Relaxed structures from a DFT study of Si in place of Al at the 180° domain wall on (21-30) in wurtzite AlN

They can include metastable forms and reference structures, such as a clean host or a free molecule. Learned potentials proposed many of the starting structures, and made any amorphous part.

The defect with the wall at one place (Al107N108Si, charge +1), relaxed in r2SCAN+rVV10:
216
Lattice="9.6921 0 0 0 8.5401 0 0 3.0522 28.6031" pbc="T T T"
N 2.538 0.247 0.376
N 7.384 0.247 0.374
Al 4.47 0.261 0.391
Al 9.316 0.261 0.39
N 0.114 2.07 0.731
Al 2.047 2.055 0.741
N 4.96 2.07 0.732
Al 6.894 2.055 0.741
N 2.535 5.744 1.438
N 7.382 5.744 1.437
Al 4.471 5.749 1.453
Al 9.317 5.749 1.452
N 0.127 7.572 1.777
Al 2.028 7.564 1.775
N 4.974 7.572 1.778
Al 6.875 7.564 1.774
N 2.549 2.691 2.482
Al 4.452 2.691 2.483
N 7.395 2.691 2.481
Al 9.298 2.691 2.483
N 0.126 4.518 2.835
Al 2.03 4.521 2.832
N 4.972 4.518 2.836
Al 6.876 4.521 2.832
N 2.547 8.18 3.537
Al 4.452 8.183 3.545
N 7.393 8.18 3.537
Al 9.298 8.183 3.545
N 0.124 1.472 3.893
Al 2.03 1.469 3.894
N 4.97 1.472 3.893
Al 6.876 1.469 3.894
N 2.547 5.128 4.595
Al 4.453 5.129 4.601
N 7.393 5.128 4.595
Al 9.299 5.129 4.601
N 0.124 6.96 4.949
Al 2.031 6.959 4.947
N 4.97 6.96 4.949
Al 6.877 6.959 4.947
N 2.547 2.079 5.655
Al 4.454 2.08 5.656
N 7.393 2.079 5.655
Al 9.3 2.08 5.656
N 0.124 3.911 6.009
Al 2.03 3.91 6.003
N 4.97 3.911 6.009
Al 6.876 3.91 6.003
N 2.547 7.567 6.712
Al 4.453 7.57 6.709
N 7.393 7.567 6.712
Al 9.299 7.57 6.709
N 0.124 0.859 7.067
Al 2.029 0.856 7.058
N 4.97 0.859 7.067
Al 6.875 0.856 7.058
N 2.549 4.521 7.769
Al 4.453 4.519 7.771
N 7.395 4.521 7.769
Al 9.299 4.519 7.772
N 0.126 6.348 8.124
Al 2.029 6.348 8.121
N 4.972 6.348 8.123
Al 6.875 6.348 8.121
N 2.55 1.468 8.826
Al 4.451 1.475 8.828
N 7.396 1.467 8.825
Al 9.297 1.475 8.828
N 0.112 3.295 9.168
Al 2.047 3.29 9.15
N 4.958 3.295 9.167
Al 6.894 3.29 9.15
N 2.537 6.969 9.873
Al 4.47 6.984 9.863
N 7.384 6.968 9.874
Al 9.316 6.984 9.865
N 0.114 8.792 10.229
Al 2.047 8.779 10.211
N 4.961 8.792 10.227
Al 6.894 8.778 10.211
Al 0.213 3.922 10.992
N 2.145 3.909 10.994
Al 5.06 3.922 10.99
N 6.992 3.909 10.994
Al 2.636 5.717 11.34
N 4.569 5.731 11.349
Al 7.482 5.717 11.341
N 9.415 5.731 11.354
Al 0.213 9.411 12.052
N 2.147 9.406 12.055
Al 5.059 9.411 12.051
N 6.994 9.406 12.054
Al 2.656 2.685 12.373
N 4.556 2.693 12.394
Al 7.501 2.686 12.374
N 9.403 2.694 12.399
Al 0.231 6.354 13.087
N 2.133 6.352 13.1
Al 5.08 6.353 13.083
N 6.983 6.352 13.103
Al 2.655 8.182 13.431
Al 7.5 8.183 13.433
N 4.558 8.179 13.451
N 9.403 8.182 13.454
Al 0.234 3.305 14.148
Al 5.078 3.304 14.144
N 2.138 3.302 14.154
N 6.983 3.301 14.153
Al 2.656 5.129 14.491
N 4.561 5.133 14.51
Al 7.497 5.127 14.497
N 9.404 5.13 14.528
Al 0.232 8.797 15.199
N 2.136 8.791 15.212
Al 5.079 8.791 15.199
N 6.985 8.792 15.213
Al 2.655 2.08 15.546
Al 7.497 2.085 15.549
N 4.562 2.082 15.565
N 9.405 2.094 15.577
N 2.13 5.74 16.27
Al 5.078 5.739 16.257
N 6.992 5.732 16.279
Al 0.234 5.762 16.257
Al 2.661 7.573 16.604
N 4.565 7.567 16.617
Al 7.495 7.571 16.606
N 9.402 7.57 16.614
Al 0.233 2.667 17.331
N 2.129 2.69 17.324
Al 5.079 2.688 17.314
N 6.994 2.7 17.327
Al 2.648 4.511 17.642
N 4.542 4.52 17.68
Al 7.48 4.526 17.687
N 9.426 4.555 17.794
Al 0.235 8.163 18.348
N 2.131 8.178 18.375
Al 5.078 8.173 18.369
N 6.992 8.17 18.384
Al 2.662 10.009 18.722
N 4.566 10.004 18.724
Al 7.492 10.005 18.726
N 9.401 9.982 18.728
Si 0.258 5.125 19.427
N 2.037 5.131 19.427
Al 5.069 5.127 19.426
N 6.956 5.13 19.427
N 9.426 6.829 19.753
N 4.542 6.947 19.776
Al 7.48 6.937 19.776
Al 2.648 6.984 19.785
Al 0.236 10.606 20.462
N 2.131 10.623 20.48
Al 5.077 10.621 20.483
N 6.992 10.635 20.482
N 9.426 3.989 20.733
N 4.542 3.914 20.824
Al 7.48 3.925 20.82
Al 2.648 3.897 20.854
N 2.129 7.57 21.534
Al 5.079 7.568 21.54
N 6.994 7.568 21.522
Al 0.233 7.559 21.558
Al 2.657 9.402 21.898
N 4.563 9.398 21.881
Al 7.495 9.404 21.892
N 9.404 9.4 21.864
Al 0.234 4.544 22.604
N 2.13 4.524 22.586
Al 5.077 4.521 22.597
N 6.991 4.52 22.574
N 4.564 6.35 22.939
N 9.401 6.354 22.943
Al 2.66 6.352 22.956
Al 7.494 6.352 22.953
N 2.136 10.011 23.643
N 6.985 10.009 23.642
Al 0.231 10.009 23.653
Al 5.077 10.009 23.658
Al 2.656 3.299 24.008
N 4.561 3.303 23.992
Al 7.498 3.299 24
N 9.405 3.304 23.97
Al 0.232 6.965 24.719
N 2.137 6.959 24.7
Al 5.077 6.962 24.715
N 6.983 6.959 24.699
N 9.406 8.792 25.05
Al 2.656 8.788 25.064
N 4.56 8.79 25.054
Al 7.5 8.788 25.062
Al 0.23 3.91 25.768
N 2.133 3.912 25.753
Al 5.079 3.91 25.773
N 6.983 3.912 25.75
Al 2.656 5.738 26.126
N 4.558 5.738 26.11
Al 7.501 5.739 26.124
N 9.404 5.738 26.107
Al 0.233 9.407 26.832
N 2.133 9.399 26.812
Al 5.079 9.406 26.833
N 6.98 9.399 26.812
N 9.416 11.227 27.146
Al 2.636 11.221 27.154
N 4.571 11.226 27.151
Al 7.482 11.221 27.152
Al 0.214 6.374 27.867
N 2.146 6.36 27.859
Al 5.06 6.374 27.868
N 6.993 6.36 27.859
Al 2.637 8.17 28.216
N 4.569 8.183 28.214
Al 7.482 8.17 28.216
N 9.414 8.183 28.212

The defect with the wall at one place (Al107N108Si, charge +1), relaxed in r2SCAN+rVV10:
216
Lattice="9.6921 0 0 0 8.5401 0 0 3.0522 28.6031" pbc="T T T"
N 2.54 0.247 0.391
N 7.387 0.248 0.391
Al 4.472 0.26 0.388
Al 9.319 0.26 0.39
Al 2.05 2.055 0.739
N 4.963 2.07 0.747
Al 6.896 2.056 0.738
N 0.118 2.069 0.751
Al 4.473 5.749 1.448
Al 9.319 5.75 1.449
N 2.538 5.745 1.452
N 7.385 5.745 1.452
N 0.129 7.573 1.797
Al 2.031 7.564 1.771
N 4.976 7.571 1.792
Al 6.876 7.564 1.77
N 2.549 2.69 2.5
Al 4.452 2.692 2.48
N 7.399 2.691 2.498
Al 9.301 2.693 2.485
Al 2.032 4.522 2.83
N 4.974 4.518 2.848
Al 6.877 4.521 2.829
N 0.129 4.521 2.852
Al 4.454 8.182 3.541
Al 9.298 8.184 3.545
N 2.549 8.18 3.55
N 7.394 8.181 3.551
N 0.128 1.468 3.925
Al 2.035 1.465 3.895
N 4.971 1.472 3.907
Al 6.876 1.468 3.888
N 2.547 5.131 4.61
Al 4.453 5.13 4.596
N 7.396 5.13 4.609
Al 9.301 5.136 4.596
Al 2.036 6.963 4.946
Al 6.877 6.959 4.943
N 0.127 6.973 4.974
N 4.97 6.96 4.962
N 2.54 2.071 5.676
Al 4.454 2.077 5.654
N 7.402 2.079 5.667
Al 9.298 2.1 5.654
N 0.131 3.909 6.011
Al 2.038 3.91 6.003
N 4.967 3.906 6.014
Al 6.871 3.911 6.001
Al 9.299 7.545 6.728
N 2.538 7.579 6.724
Al 4.453 7.567 6.711
N 7.404 7.569 6.722
Al 6.885 0.85 7.04
Al 2.051 0.865 7.085
N 4.99 0.858 7.077
N 0.106 0.894 7.191
Al 9.297 4.502 7.744
N 2.54 4.509 7.781
Al 4.454 4.511 7.767
N 7.401 4.516 7.773
N 0.131 6.321 8.126
Al 2.04 6.344 8.123
N 4.966 6.343 8.121
Al 6.87 6.348 8.119
N 2.576 1.469 8.825
Al 4.463 1.466 8.824
N 7.496 1.469 8.825
Si 9.275 1.464 8.824
N 0.106 3.168 9.15
Al 2.051 3.276 9.173
N 4.99 3.286 9.174
Al 6.884 3.321 9.183
Al 9.296 6.945 9.859
N 2.54 6.974 9.879
Al 4.454 6.959 9.881
N 7.401 6.962 9.877
N 0.106 8.868 10.13
Al 2.051 8.804 10.217
N 4.99 8.793 10.221
Al 6.884 8.774 10.253
N 2.538 3.907 10.919
Al 4.453 3.906 10.937
N 7.404 3.909 10.931
Al 9.299 3.897 10.955
N 0.128 5.738 11.261
Al 2.037 5.742 11.289
N 4.969 5.736 11.279
Al 6.875 5.74 11.295
N 2.54 9.399 11.972
Al 4.454 9.4 11.994
N 7.402 9.402 11.983
Al 9.298 9.423 12.002
N 0.131 2.693 12.34
N 4.967 2.689 12.336
Al 2.038 2.691 12.351
Al 6.872 2.691 12.354
N 2.547 6.348 13.039
N 7.396 6.349 13.04
Al 4.455 6.348 13.055
Al 9.301 6.347 13.05
N 0.128 8.183 13.368
Al 2.034 8.177 13.398
N 4.971 8.181 13.389
Al 6.876 8.178 13.406
N 2.549 3.297 14.097
Al 4.455 3.301 14.113
N 7.395 3.297 14.097
Al 9.3 3.304 14.116
N 0.126 5.131 14.447
Al 2.032 5.127 14.46
N 4.972 5.129 14.451
Al 6.876 5.127 14.461
N 2.549 8.79 15.147
Al 4.453 8.789 15.17
N 7.399 8.791 15.15
Al 9.302 8.789 15.166
N 0.128 2.077 15.505
Al 2.031 2.077 15.522
N 4.974 2.077 15.507
Al 6.876 2.077 15.523
N 2.552 5.737 16.209
Al 4.453 5.745 16.23
N 7.399 5.738 16.21
Al 9.299 5.746 16.229
N 0.116 7.566 16.544
Al 2.051 7.56 16.55
N 4.961 7.565 16.549
Al 6.896 7.56 16.551
N 2.54 2.699 17.256
Al 4.472 2.713 17.265
N 7.387 2.699 17.256
Al 9.319 2.713 17.265
N 0.118 4.522 17.609
Al 2.05 4.508 17.613
N 4.963 4.521 17.611
Al 6.896 4.509 17.614
Al 0.216 8.192 18.39
N 2.148 8.178 18.375
Al 5.062 8.192 18.392
N 6.995 8.178 18.376
Al 2.639 9.986 18.741
N 4.572 10.001 18.732
Al 7.485 9.986 18.741
N 9.418 10.001 18.732
N 2.151 5.135 19.438
N 6.997 5.135 19.438
Al 0.215 5.14 19.453
Al 5.061 5.14 19.454
Al 2.658 6.955 19.775
N 4.559 6.963 19.779
Al 7.504 6.955 19.775
N 9.405 6.963 19.777
Al 0.234 10.622 20.483
N 2.137 10.622 20.482
Al 5.08 10.622 20.483
N 6.983 10.622 20.482
Al 2.656 3.911 20.833
N 4.56 3.909 20.836
Al 7.503 3.911 20.833
N 9.406 3.909 20.836
Al 0.234 7.574 21.545
N 2.139 7.571 21.537
Al 5.08 7.574 21.546
N 6.985 7.571 21.538
Al 2.656 9.399 21.895
N 4.562 9.403 21.893
Al 7.502 9.4 21.895
N 9.408 9.403 21.893
Al 0.233 4.52 22.601
N 2.139 4.519 22.596
Al 5.079 4.52 22.601
N 6.985 4.519 22.596
Al 2.655 6.349 22.948
Al 7.501 6.349 22.948
N 4.562 6.351 22.949
N 9.408 6.351 22.949
Al 0.232 10.011 23.657
N 2.139 10.01 23.656
Al 5.078 10.011 23.657
N 6.985 10.01 23.656
Al 2.656 3.301 24.003
N 4.562 3.302 24.009
Al 7.502 3.301 24.003
N 9.408 3.302 24.009
Al 0.233 6.961 24.71
N 2.139 6.958 24.712
Al 5.079 6.961 24.71
N 6.985 6.958 24.712
Al 2.657 8.787 25.058
N 4.562 8.79 25.067
Al 7.503 8.787 25.058
N 9.408 8.79 25.067
Al 0.234 3.909 25.772
N 2.137 3.912 25.769
Al 5.08 3.909 25.772
N 6.983 3.912 25.769
Al 2.657 5.738 26.122
N 4.56 5.739 26.123
Al 7.504 5.739 26.121
N 9.406 5.739 26.125
Al 0.235 9.406 26.829
N 2.136 9.398 26.826
Al 5.081 9.406 26.829
N 6.982 9.399 26.826
Al 2.638 11.221 27.151
N 4.574 11.226 27.167
Al 7.485 11.221 27.151
N 9.42 11.226 27.168
Al 0.216 6.375 27.865
N 2.148 6.359 27.875
Al 5.062 6.375 27.864
N 6.995 6.36 27.874
Al 2.639 8.169 28.212
N 4.571 8.183 28.228
Al 7.485 8.17 28.212
N 9.418 8.183 28.229

The defect with the wall at one place (Al107N108Si, charge +1), relaxed in r2SCAN+rVV10:
216
Lattice="9.6921 0 0 0 8.5401 0 0 3.0522 28.6031" pbc="T T T"
N 2.538 0.247 0.382
N 7.384 0.247 0.382
Al 4.47 0.26 0.388
Al 9.316 0.26 0.388
N 0.114 2.07 0.737
Al 2.047 2.055 0.737
N 4.96 2.07 0.737
Al 6.893 2.055 0.737
N 2.535 5.744 1.444
Al 4.471 5.749 1.45
N 7.382 5.744 1.443
Al 9.317 5.749 1.45
N 0.127 7.572 1.784
Al 2.028 7.564 1.772
N 4.973 7.572 1.784
Al 6.874 7.564 1.771
N 2.549 2.691 2.487
Al 4.452 2.691 2.48
N 7.395 2.691 2.487
Al 9.298 2.691 2.48
N 0.126 4.518 2.843
Al 2.03 4.52 2.83
N 4.972 4.518 2.842
Al 6.876 4.52 2.829
N 2.546 8.18 3.544
Al 4.452 8.183 3.542
N 7.393 8.18 3.543
Al 9.298 8.183 3.542
N 0.124 1.472 3.9
Al 2.03 1.469 3.892
N 4.97 1.472 3.899
Al 6.876 1.469 3.891
N 2.546 5.128 4.603
Al 4.452 5.129 4.598
N 7.393 5.127 4.602
Al 9.299 5.129 4.599
Al 2.031 6.958 4.945
Al 6.877 6.958 4.944
N 0.124 6.96 4.955
N 4.97 6.959 4.954
N 2.546 2.079 5.662
Al 4.453 2.08 5.653
N 7.393 2.079 5.661
Al 9.3 2.08 5.654
N 0.124 3.911 6.02
Al 2.029 3.91 6.002
N 4.969 3.911 6.016
Al 6.875 3.91 6.001
N 2.546 7.567 6.718
Al 4.452 7.57 6.705
N 7.393 7.567 6.717
Al 9.299 7.571 6.706
N 0.124 0.859 7.075
Al 2.03 0.856 7.056
N 4.968 0.859 7.073
Al 6.873 0.855 7.053
N 2.546 4.52 7.779
Al 4.452 4.518 7.771
N 7.395 4.521 7.776
Al 9.297 4.52 7.774
Al 2.029 6.349 8.12
N 4.97 6.348 8.127
Al 6.872 6.348 8.117
N 0.126 6.35 8.131
N 2.549 1.468 8.834
Al 4.452 1.474 8.828
N 7.396 1.466 8.827
Al 9.294 1.474 8.826
Al 6.896 3.286 9.148
N 0.105 3.292 9.189
Al 2.044 3.288 9.15
N 4.962 3.294 9.175
N 2.537 6.971 9.88
Al 4.473 6.986 9.86
N 7.381 6.969 9.877
Al 9.31 6.989 9.86
N 0.106 8.802 10.245
Al 2.043 8.78 10.212
N 4.965 8.794 10.234
Al 6.896 8.781 10.208
Al 0.215 3.939 10.995
N 2.136 3.909 11.002
Al 5.066 3.917 10.991
N 7.008 3.897 11.003
Al 2.647 5.717 11.338
N 4.577 5.725 11.345
Al 7.477 5.716 11.337
N 9.41 5.73 11.344
Al 0.212 9.388 12.072
N 2.135 9.406 12.061
Al 5.067 9.408 12.053
N 7.013 9.414 12.055
Al 2.651 2.676 12.354
N 4.541 2.69 12.398
Al 7.486 2.691 12.399
N 9.425 2.726 12.515
Al 0.238 6.335 13.059
N 2.13 6.35 13.093
Al 5.081 6.344 13.082
N 6.99 6.341 13.101
N 9.4 8.149 13.448
Al 2.663 8.18 13.435
N 4.565 8.173 13.441
Al 7.495 8.175 13.438
Si 0.261 3.298 14.148
N 2.038 3.301 14.145
Al 5.072 3.3 14.146
N 6.958 3.301 14.143
N 9.428 5 14.47
N 4.543 5.119 14.493
Al 7.483 5.106 14.493
Al 2.649 5.152 14.503
Al 0.238 8.777 15.181
N 2.132 8.792 15.196
Al 5.08 8.79 15.201
N 6.993 8.804 15.198
N 9.427 2.159 15.449
N 4.543 2.084 15.539
Al 7.481 2.095 15.534
Al 2.648 2.065 15.571
N 2.129 5.74 16.25
N 6.995 5.738 16.238
Al 0.234 5.729 16.274
Al 5.08 5.738 16.256
Al 2.657 7.571 16.613
N 4.564 7.567 16.597
Al 7.496 7.573 16.607
N 9.405 7.569 16.58
Al 0.235 2.714 17.32
N 2.131 2.693 17.302
Al 5.079 2.691 17.313
N 6.993 2.689 17.29
Al 2.661 4.522 17.672
N 4.566 4.52 17.655
Al 7.495 4.522 17.669
N 9.402 4.524 17.658
Al 0.233 8.178 18.367
N 2.137 8.18 18.358
Al 5.079 8.179 18.372
N 6.986 8.178 18.357
Al 2.656 10.009 18.726
N 4.562 10.011 18.707
Al 7.498 10.008 18.718
N 9.405 10.013 18.686
Al 0.232 5.134 19.435
N 2.138 5.13 19.416
Al 5.078 5.131 19.432
N 6.984 5.13 19.415
Al 2.656 6.961 19.782
N 4.561 6.961 19.769
Al 7.5 6.96 19.781
N 9.407 6.963 19.765
Al 0.23 10.621 20.48
N 2.135 10.62 20.47
Al 5.079 10.621 20.484
N 6.986 10.619 20.467
Al 2.655 3.909 20.837
N 4.561 3.909 20.826
Al 7.5 3.91 20.836
N 9.406 3.91 20.823
Al 0.231 7.572 21.541
N 2.137 7.57 21.53
Al 5.077 7.571 21.543
N 6.984 7.57 21.53
Al 2.654 9.4 21.893
N 4.561 9.402 21.882
Al 7.5 9.4 21.891
N 9.406 9.402 21.878
Al 0.231 4.52 22.599
N 2.137 4.519 22.587
Al 5.077 4.52 22.599
N 6.983 4.519 22.586
Al 2.654 6.349 22.95
Al 7.5 6.349 22.949
N 4.56 6.35 22.941
N 9.406 6.35 22.939
N 2.137 10.01 23.645
N 6.983 10.01 23.644
Al 0.23 10.011 23.654
Al 5.076 10.011 23.655
Al 2.655 3.3 24.004
N 4.56 3.301 23.999
Al 7.5 3.3 24.003
N 9.406 3.301 23.998
Al 0.231 6.961 24.709
N 2.137 6.958 24.703
Al 5.077 6.961 24.71
N 6.983 6.958 24.703
Al 2.655 8.787 25.058
N 4.56 8.79 25.057
Al 7.501 8.787 25.058
N 9.406 8.79 25.056
Al 0.231 3.909 25.771
N 2.135 3.912 25.76
Al 5.077 3.909 25.771
N 6.981 3.912 25.759
Al 2.655 5.738 26.122
N 4.558 5.739 26.114
Al 7.501 5.738 26.121
N 9.404 5.739 26.114
Al 0.232 9.406 26.828
N 2.133 9.398 26.817
Al 5.079 9.406 26.829
N 6.98 9.398 26.816
Al 2.636 11.221 27.151
N 4.571 11.226 27.158
Al 7.482 11.221 27.151
N 9.417 11.226 27.158
Al 0.213 6.374 27.863
N 2.146 6.36 27.864
Al 5.059 6.374 27.864
N 6.992 6.36 27.864
Al 2.636 8.169 28.212
N 4.569 8.183 28.219
Al 7.482 8.169 28.212
N 9.415 8.183 28.219

The defect with the wall at one place (Al107N108Si, charge +1), relaxed in r2SCAN+rVV10:
216
Lattice="9.6921 0 0 0 8.5401 0 0 3.0522 28.6031" pbc="T T T"
N 2.538 0.247 0.382
N 7.385 0.247 0.382
Al 4.471 0.26 0.388
Al 9.317 0.26 0.388
N 0.115 2.07 0.737
Al 2.048 2.055 0.737
N 4.961 2.07 0.737
Al 6.894 2.055 0.737
N 2.536 5.744 1.444
Al 4.471 5.749 1.45
N 7.383 5.744 1.444
Al 9.318 5.749 1.45
N 0.128 7.572 1.784
Al 2.029 7.564 1.772
N 4.974 7.571 1.784
Al 6.875 7.564 1.772
N 2.55 2.691 2.487
Al 4.452 2.691 2.479
N 7.396 2.691 2.487
Al 9.298 2.691 2.48
N 0.127 4.518 2.843
Al 2.031 4.52 2.83
N 4.973 4.518 2.842
Al 6.877 4.52 2.83
N 2.548 8.18 3.543
Al 4.453 8.183 3.542
N 7.394 8.18 3.543
Al 9.299 8.183 3.542
N 0.125 1.472 3.899
Al 2.031 1.469 3.891
N 4.971 1.472 3.898
Al 6.877 1.469 3.891
N 2.548 5.128 4.603
Al 4.454 5.129 4.598
N 7.394 5.127 4.604
Al 9.3 5.129 4.599
Al 2.032 6.959 4.944
Al 6.878 6.959 4.944
N 0.125 6.96 4.956
N 4.971 6.96 4.955
N 2.548 2.079 5.66
Al 4.455 2.08 5.652
N 7.395 2.079 5.66
Al 9.301 2.08 5.653
N 0.125 3.91 6.019
Al 2.032 3.909 6.003
N 4.972 3.91 6.016
Al 6.878 3.908 6.004
N 2.548 7.569 6.718
Al 4.455 7.57 6.709
N 7.394 7.568 6.718
Al 9.301 7.57 6.709
N 0.126 0.861 7.074
Al 2.032 0.859 7.056
N 4.97 0.86 7.072
Al 6.875 0.859 7.055
N 2.547 4.517 7.778
Al 4.455 4.52 7.765
N 7.395 4.516 7.781
Al 9.3 4.522 7.768
Al 2.031 6.348 8.111
N 4.97 6.349 8.13
Al 6.875 6.346 8.112
N 0.126 6.352 8.133
N 2.55 1.471 8.834
Al 4.455 1.467 8.827
N 7.396 1.47 8.829
Al 9.297 1.469 8.825
N 0.127 3.295 9.201
Al 2.029 3.296 9.173
N 4.975 3.297 9.191
Al 6.878 3.293 9.178
N 2.551 6.963 9.889
Al 4.455 6.966 9.883
N 7.397 6.955 9.889
Al 9.295 6.97 9.88
N 0.104 8.796 10.241
Al 2.044 8.783 10.207
N 4.964 8.784 10.23
Al 6.897 8.78 10.204
N 2.526 3.919 10.935
Al 4.461 3.933 10.918
N 7.405 3.905 10.946
Al 9.324 3.95 10.924
N 0.117 5.743 11.28
Al 2.052 5.734 11.263
N 4.965 5.734 11.284
Al 6.897 5.723 11.267
Al 5.065 9.408 12.048
Al 0.21 9.39 12.067
N 2.131 9.4 12.058
N 7.009 9.408 12.051
Al 2.63 2.658 12.379
N 4.548 2.676 12.41
Al 7.464 2.675 12.416
N 9.433 2.713 12.524
Al 0.212 6.34 13.09
N 7.006 6.343 13.113
N 2.137 6.355 13.11
Al 5.062 6.35 13.108
Al 2.661 8.174 13.433
N 4.563 8.174 13.441
Al 7.495 8.17 13.435
N 9.396 8.154 13.449
Si 0.258 3.295 14.141
N 2.035 3.303 14.145
Al 5.07 3.298 14.14
N 6.954 3.302 14.143
N 9.423 4.997 14.469
N 4.54 5.115 14.493
Al 7.482 5.108 14.488
Al 2.648 5.155 14.498
Al 0.237 8.781 15.182
N 2.131 8.794 15.196
Al 5.079 8.793 15.202
N 6.992 8.806 15.196
N 4.542 2.085 15.541
Al 7.48 2.095 15.537
N 9.426 2.161 15.451
Al 2.649 2.065 15.574
N 2.128 5.739 16.25
N 6.994 5.737 16.237
Al 0.234 5.728 16.276
Al 5.08 5.737 16.258
Al 2.655 7.571 16.612
N 4.563 7.567 16.596
Al 7.494 7.573 16.605
N 9.404 7.569 16.579
Al 0.234 2.714 17.321
N 2.13 2.694 17.303
Al 5.078 2.691 17.313
N 6.992 2.69 17.291
Al 2.66 4.523 17.672
N 4.564 4.52 17.655
Al 7.494 4.523 17.669
N 9.401 4.524 17.659
Al 0.232 8.178 18.367
N 2.136 8.18 18.358
Al 5.078 8.179 18.372
N 6.985 8.178 18.356
Al 2.655 10.008 18.726
N 4.561 10.011 18.707
Al 7.497 10.008 18.718
N 9.404 10.013 18.686
Al 0.232 5.134 19.436
N 2.137 5.13 19.416
Al 5.077 5.131 19.432
N 6.983 5.13 19.415
Al 2.655 6.961 19.782
N 4.56 6.961 19.768
Al 7.499 6.961 19.78
N 9.406 6.963 19.764
Al 0.229 10.621 20.48
N 2.135 10.62 20.47
Al 5.078 10.621 20.485
N 6.985 10.619 20.467
Al 2.654 3.909 20.838
N 4.56 3.909 20.826
Al 7.499 3.91 20.836
N 9.406 3.91 20.823
Al 0.231 7.572 21.541
N 2.137 7.57 21.53
Al 5.077 7.571 21.542
N 6.983 7.57 21.53
Al 2.653 9.4 21.893
N 4.56 9.402 21.882
Al 7.499 9.4 21.891
N 9.406 9.402 21.878
Al 0.23 4.52 22.599
N 2.136 4.519 22.587
Al 5.076 4.52 22.599
N 6.983 4.519 22.587
Al 2.654 6.349 22.95
Al 7.499 6.349 22.949
N 4.56 6.35 22.941
N 9.406 6.351 22.939
N 2.136 10.01 23.645
N 6.983 10.01 23.645
Al 0.229 10.011 23.654
Al 5.076 10.011 23.656
Al 2.654 3.3 24.004
N 4.56 3.301 24
Al 7.5 3.3 24.003
N 9.406 3.301 23.999
Al 0.231 6.961 24.709
N 2.137 6.958 24.703
Al 5.077 6.961 24.709
N 6.983 6.958 24.703
Al 2.655 8.787 25.058
N 4.56 8.79 25.057
Al 7.501 8.787 25.058
N 9.406 8.79 25.056
Al 0.231 3.909 25.771
N 2.135 3.912 25.76
Al 5.077 3.909 25.771
N 6.981 3.912 25.76
Al 2.655 5.738 26.122
N 4.558 5.739 26.114
Al 7.501 5.738 26.121
N 9.404 5.739 26.114
Al 0.233 9.406 26.829
N 2.134 9.398 26.817
Al 5.079 9.406 26.829
N 6.98 9.398 26.817
Al 2.636 11.221 27.151
N 4.571 11.225 27.158
Al 7.482 11.221 27.151
N 9.417 11.226 27.158
Al 0.214 6.374 27.863
N 2.147 6.36 27.864
Al 5.06 6.374 27.864
N 6.993 6.36 27.864
Al 2.637 8.17 28.212
N 4.569 8.183 28.219
Al 7.483 8.169 28.212
N 9.415 8.183 28.219
